Relaxed structures from a DFT study of these cases:
- an O vacancy with added N near the interface of SiO2 on Si3N4
- an O vacancy near the interface of SiO2 on Si3N4

They can include metastable forms and reference structures, such as a clean host or a free molecule. Learned potentials proposed many of the starting structures, and made any amorphous part.

A periodic cell (H11N82O74Si97, charge -1), relaxed in HSE06:
264
Lattice="11.3 0 0 0 11.3 0 0.0291 0.0511 25.4063" pbc="T T T"
O 6.304 10.147 0.143
Si 6.866 8.626 0.245
Si 3.217 9.728 0.311
O 10.495 10.588 0.326
O 9.017 5.896 0.356
N 1.794 6.475 0.356
N 10.718 7.87 0.437
Si 9.632 2.258 0.7
O 5.004 5.92 0.79
N 4.194 8.368 0.816
O 11.081 2.955 0.949
N 1.678 9.268 0.881
Si 1.153 2.032 1.063
Si 6.136 4.798 1.084
N 3.78 11.144 1.09
N 8.301 3.101 1.301
Si 3.483 3.838 1.332
Si 5.51 10.912 1.289
Si 10.011 6.616 1.413
N 6.271 1.039 1.625
O 2.558 2.548 1.676
N 5.093 3.516 1.725
N 9.264 0.875 1.827
N 6.628 7.965 1.829
Si 10.623 11.133 1.885
N 11.206 5.513 2.01
Si 1.526 6.138 1.978
Si 7.777 1.602 2.083
N 0.679 0.888 2.212
N 2.716 4.966 2.341
N 7.116 5.286 2.429
Si 5.035 8.418 2.38
Si 1.307 9.197 2.58
Si 5.52 2.159 2.727
Si 8.038 3.898 2.814
N 5.206 10.058 2.802
N 9.151 7.112 2.896
H 10.273 9.061 2.949
N 10.985 9.776 2.851
Si 3.757 11.024 2.889
Si 7.396 6.926 2.958
N 1.477 7.548 3.083
N 7.076 2.55 3.416
Si 10.981 4.623 3.466
H 3.618 6.899 3.477
N 2.384 10.188 3.512
N 4.308 1.269 3.632
N 0.875 3.425 3.74
N 9.492 3.851 3.747
N 4.407 7.487 3.689
Si 0.709 1.693 3.832
Si 2.38 4.239 3.853
H 9.736 1.892 4.119
N 10.465 1.276 4.443
Si 9.655 6.723 4.537
N 11.161 6.001 4.644
N 6.823 7.382 4.576
N 2.415 5.666 4.731
Si 1.346 6.92 4.734
N 1.963 1.14 4.896
N 3.43 3.524 4.993
Si 3.525 1.861 5.111
N 8.436 5.561 5.107
Si 1.893 10.716 5.106
H 7.417 2.466 5.212
Si 5.242 7.205 5.165
Si 9.029 4.03 5.469
N 0.325 10.41 5.669
Si 10.284 0.308 5.784
N 9.263 7.784 5.841
Si 7.784 6.856 5.921
N 8.065 2.717 5.964
Si 3.308 4.989 5.965
N 4.87 5.661 6.016
N 1.862 7.696 6.213
N 3.076 10.14 6.232
N 8.921 10.681 6.271
H 10.838 5.021 6.387
H 5.548 10.669 6.423
N 5.066 8.274 6.551
N 4.179 1.532 6.68
N 10.169 4.316 6.665
Si 3.359 8.523 6.802
Si 9.296 9.087 6.898
Si 4.278 11.13 6.976
N 10.736 0.852 7.313
N 2.283 5.168 7.369
Si 5.792 5.27 7.436
N 7.001 6.554 7.39
Si 0.351 10.635 7.381
Si 7.471 2.487 7.558
N 6.066 3.543 7.649
Si 1.836 6.792 7.75
N 7.693 9.159 7.727
Si 7.977 10.896 7.749
N 6.793 0.871 7.909
Si 6.328 8.135 7.859
N 10.76 9.277 7.947
N 1.631 0.199 8.13
Si 4.681 2.544 8.094
N 0.595 3.152 8.264
Si 10.262 3.789 8.254
N 3.173 7.691 8.324
Si 0.536 1.487 8.423
N 8.932 2.713 8.505
Si 1.964 4.062 8.634
N 4.208 10.843 8.694
N 4.906 5.548 8.848
N 3.276 3.093 8.877
N 0.588 6.95 8.936
Si 5.659 0.364 9.237
N 8.878 11.16 9.179
Si 0.247 8.606 9.31
Si 2.583 10.972 9.438
Si 4.306 7.023 9.451
N 5.628 8.147 9.461
Si 9.406 1.454 9.586
N 10.232 4.859 9.59
H 5.263 4.979 9.607
N 5.092 1.853 9.703
N 1.684 9.552 9.869
N 11.081 1.265 9.968
N 1.722 4.836 10.159
H 9.399 4.809 10.157
Si 0.259 5.743 10.206
N 6.474 10.639 10.277
Si 3.559 2.291 10.42
N 2.384 1.01 10.628
Si 8.052 11.172 10.675
N 10.903 8.675 10.888
Si 5.868 9.141 10.858
N 8.429 1.572 10.97
N 3.867 6.504 11.034
H 8.804 7.027 11.05
Si 0.64 0.855 11.385
Si 2.942 5.028 11.352
Si 1.164 9.238 11.484
N 3.68 3.478 11.701
N 11.178 6.248 11.835
Si 9.98 7.533 11.771
O 7.07 8.748 11.911
N 4.484 9.186 11.899
N 8.721 10.752 12.215
Si 3.771 7.674 12.312
N 0.898 10.692 12.278
N 2.037 8.019 12.386
Si 9.088 1.166 12.48
N 10.772 1.627 12.582
O 2.237 5.414 12.772
O 5.584 4.764 12.923
Si 1.166 6.622 12.929
Si 7.443 9.948 12.994
N 6.12 11.069 13.021
Si 4.538 3.528 13.25
N 9.631 8.148 13.325
Si 4.556 10.347 13.315
H 10.215 8.95 13.539
N 3.265 11.304 13.537
O 5.486 2.292 13.589
O 8.072 1.631 13.674
N 4.646 7.068 13.749
Si 1.738 10.812 13.812
Si 6.531 1.144 13.944
Si 5.993 5.982 13.904
O 7.447 6.763 13.89
Si 0.09 1.879 14.136
O 1.2 3.047 14.161
O 0.85 6.874 14.508
Si 8.416 7.947 14.509
O 3.603 3.721 14.608
O 1.412 9.442 14.646
N 7.605 9.454 14.641
O 0.781 0.527 14.656
N 4.893 9.556 14.881
O 10.259 2.262 15.215
Si 4.521 7.958 15.228
O 6.188 5.174 15.311
Si 2.242 3.26 15.387
Si 1.518 8.059 15.423
O 6.426 0.542 15.464
Si 6.304 10.202 15.602
O 3.043 7.692 15.806
O 9.109 7.749 15.957
O 2.409 1.86 16.235
O 5.608 7.402 16.337
O 1.508 4.333 16.43
Si 6.315 5.98 16.699
Si 10.246 2.009 16.799
O 10.486 5.775 16.835
O 0.822 8.222 16.875
O 8.757 1.552 17.163
Si 9.287 6.779 17.227
O 6.196 9.973 17.228
Si 1.681 0.885 17.348
O 0.075 0.971 17.28
O 7.806 6.101 17.334
Si 0.211 4.654 17.386
O 1.955 10.566 17.484
O 10.579 3.362 17.586
O 5.469 5.121 17.737
Si 1.214 9.237 18.079
O 4.69 2.79 18.386
Si 7.981 1.788 18.543
O 7.284 3.249 18.596
Si 5.852 10.768 18.593
O 4.395 0.156 18.744
O 6.846 0.703 18.725
O 2.269 1.554 18.713
Si 5.809 3.91 18.726
O 9.649 7.496 18.656
O 11.093 9.678 18.734
O 0.621 5.102 18.877
Si 3.829 1.629 19.114
O 2.091 8.397 19.192
Si 9.976 8.828 19.536
O 9.054 1.496 19.711
O 8.565 9.568 19.779
O 6.039 9.836 19.919
O 5.749 4.628 20.169
O 3.838 6.566 20.213
Si 0.742 4.965 20.474
Si 2.501 7.468 20.468
O 3.909 2.088 20.666
O 1.834 3.8 20.72
Si 7.367 9.838 20.845
O 1.317 6.43 20.919
Si 4.84 5.607 21.072
O 10.597 8.733 21.051
Si 8.969 0.981 21.236
O 10.655 4.538 21.266
Si 3.131 3.23 21.494
O 7.668 11.315 21.496
O 10.236 0.052 21.612
O 2.868 8.445 21.723
O 3.993 4.529 21.944
O 8.968 2.396 22.033
O 5.787 6.521 21.987
O 7.253 8.707 22.004
Si 10.831 9.944 22.131
Si 10.042 3.55 22.439
O 1.108 10.249 22.37
O 2.66 2.464 22.814
Si 6.802 7.401 22.872
O 11.285 2.693 22.993
Si 2.18 9.196 22.964
O 8.085 6.491 23.281
O 10.128 9.454 23.5
Si 1.406 2.947 23.676
O 9.323 4.334 23.668
O 1.452 4.623 23.755
O 1.271 8.141 23.801
O 3.673 6.546 24.017
O 3.211 9.821 24.064
Si 8.335 5.364 24.43
N 6.108 7.788 24.393
Si 2.537 5.507 24.591
H 9.539 1.835 24.731
O 1.495 1.897 24.908
O 6.929 4.763 25.021
Si 4.706 7.166 25.14
Si 9.958 9.268 25.089
O 3.353 4.241 25.191
Si 1.073 7.992 25.392
O 8.439 8.885 25.357
